Relaxed crystal structures

CrB2O6 (I-42m), relaxed in r2SCAN:
{"group": "I-42m", "cell": {"a": 7.987, "c": 8.209}, "sites": [["Cr", "4d", 0, 0.5, 0.25], ["B", "8g", 0.2209, 0, 0.5], ["O", "8i", 0.1378, 0.1378, 0.4366], ["O", "16j", 0.3444, 0.063, 0.6346]]}

LiCr2BO8 (P-4), relaxed in r2SCAN:
{"group": "P-4", "cell": {"a": 4.651, "c": 8.125}, "sites": [["Li", "1a", 0, 0, 0], ["B", "1d", 0.5, 0.5, 0.5], ["Cr", "2g", 0, 0.5, 0.2842], ["O", "4h", 0.1293, 0.2534, 0.1713], ["O", "4h", 0.2723, 0.6346, 0.4011]]}

Be4Cr3O13 (P-4), relaxed in r2SCAN:
{"group": "P-4", "cell": {"a": 6.856, "c": 6.837}, "sites": [["O", "1a", 0, 0, 0], ["Cr", "1b", 0, 0, 0.5], ["Cr", "2g", 0, 0.5, 0.0897], ["Be", "4h", 0.1675, 0.114, 0.1495], ["O", "4h", 0.1887, -0.0109, 0.3524], ["O", "4h", 0.3777, 0.1506, 0.0497], ["O", "4h", 0.1094, 0.3347, 0.2215]]}

CrB2O6 (I41), relaxed in r2SCAN:
{"group": "I4_1", "cell": {"a": 11.574, "c": 4.486}, "sites": [["Cr", "4a", 0, 0, 0], ["B", "8b", -0.1307, 0.1709, 0.3101], ["O", "8b", -0.1224, 0.2665, 0.4819], ["O", "8b", -0.0289, 0.1204, 0.2219], ["O", "8b", -0.1068, -0.0253, -0.203]]}
